Cr3Al2In6 (Cm)

Cr3Al2In6 was derived from Cr3Al8 (C2/m; itself a constructed crystal) by replacing 75% of the Al by In in an ordered pattern.

How was it computed?
r2SCAN: meta-GGA DFT, gave the structure
HSE06: hybrid DFT, relaxed for itself

Computing times, on virtual CPUs of a shared AMD EPYC server
Method | k-points | One run
r2SCAN | 9×9×3 | 4.3 min on 2 CPUs
r2SCAN+rVV10 | 9×9×3 | 2.1 min on 2 CPUs
HSEsol | 9×9×3 | 2.4 min on 16 CPUs
HSE06 | 9×9×3 | 2.5 min on 16 CPUs
PBEsol+DMFT (w2dynamics) | 10×10×4 | not given
One run is the wall time to compute the 11-atom cell from scratch, at fixed geometry with those k-points, plus any analysis of its bands, orbitals and charges, which differs between methods. DMFT's k-points and times are for primitive cells, which can have fewer atoms, and one run covers its bands and all the iterations of its loop.

r2SCAN: This metal's shear constants change too much with the k-mesh or smearing to give. r2SCAN tends to overstate a metal's moments. HSE06 tends to make a metal's bands too wide and its moments too large, so a GGA is often nearer to measurement. Bulk Cr3Al2In6 was computed with parallel spins. At its relaxed geometry under PBEsol, the lower of two antiparallel starts ends about 130 meV per magnetic atom lower, so the moment, gap and stability given are not the ground state's. That test may not hold for r2SCAN, which finds much larger moments.

Where are the atoms?
{"space_group": "Cm (No. 8)", "abc_angstrom": [9.614, 4.214, 11.182], "angles": [90, 100.43, 90], "sites": [["Al", "2a", 0.818, 0, 0.7245], ["In", "2a", 0.1815, 0, 0.2685], ["Al", "2a", 0.7267, 0, 0.0839], ["In", "2a", 0.2722, 0, 0.9127], ["In", "2a", 0.6337, 0, 0.4602], ["In", "2a", 0.3675, 0, 0.5525], ["In", "2a", 0.5441, 0, 0.8199], ["In", "2a", 0.455, 0, 0.1735], ["Cr", "2a", 0.9993, 0, 0.0002], ["Cr", "2a", 0.9023, 0, 0.3503], ["Cr", "2a", 0.0996, 0, 0.6538]]}

What does the calculation predict?
Method | Formation energy (eV/atom) | Spin moment per atom (μB) | Volume per atom (Å³) | Bulk modulus (GPa)
r2SCAN | 0.167 | 1.03 | 20.25 | 56
HSE06 | 0.100 | 1.12 | 20.99 | n/a

It has no band gap in r2SCAN. It has none in HSEsol or HSE06 either. PBEsol in a DFT program disagrees on the volume per atom, giving 18.36 Å³. The machine-learned potential PET-OMat-S disagrees on the formation energy, giving 0.293 eV/atom. Dynamical mean-field theory (PBEsol+DMFT in w2dynamics; U = 4.5 eV and J = 0.7 eV on Cr d) describes the paramagnet at 600 K. Such results depend on U and J. The paramagnet is a bad metal, in which d electrons of Cr scatter too strongly to form quasiparticles, so it has no mass enhancement. It has unscreened d moments of up to 4.2 μB.

What is known of its stability?
At 0 K, PBEsol in a DFT program finds no imaginary vibration at the zone centre. In r2SCAN it is unstable against its elements.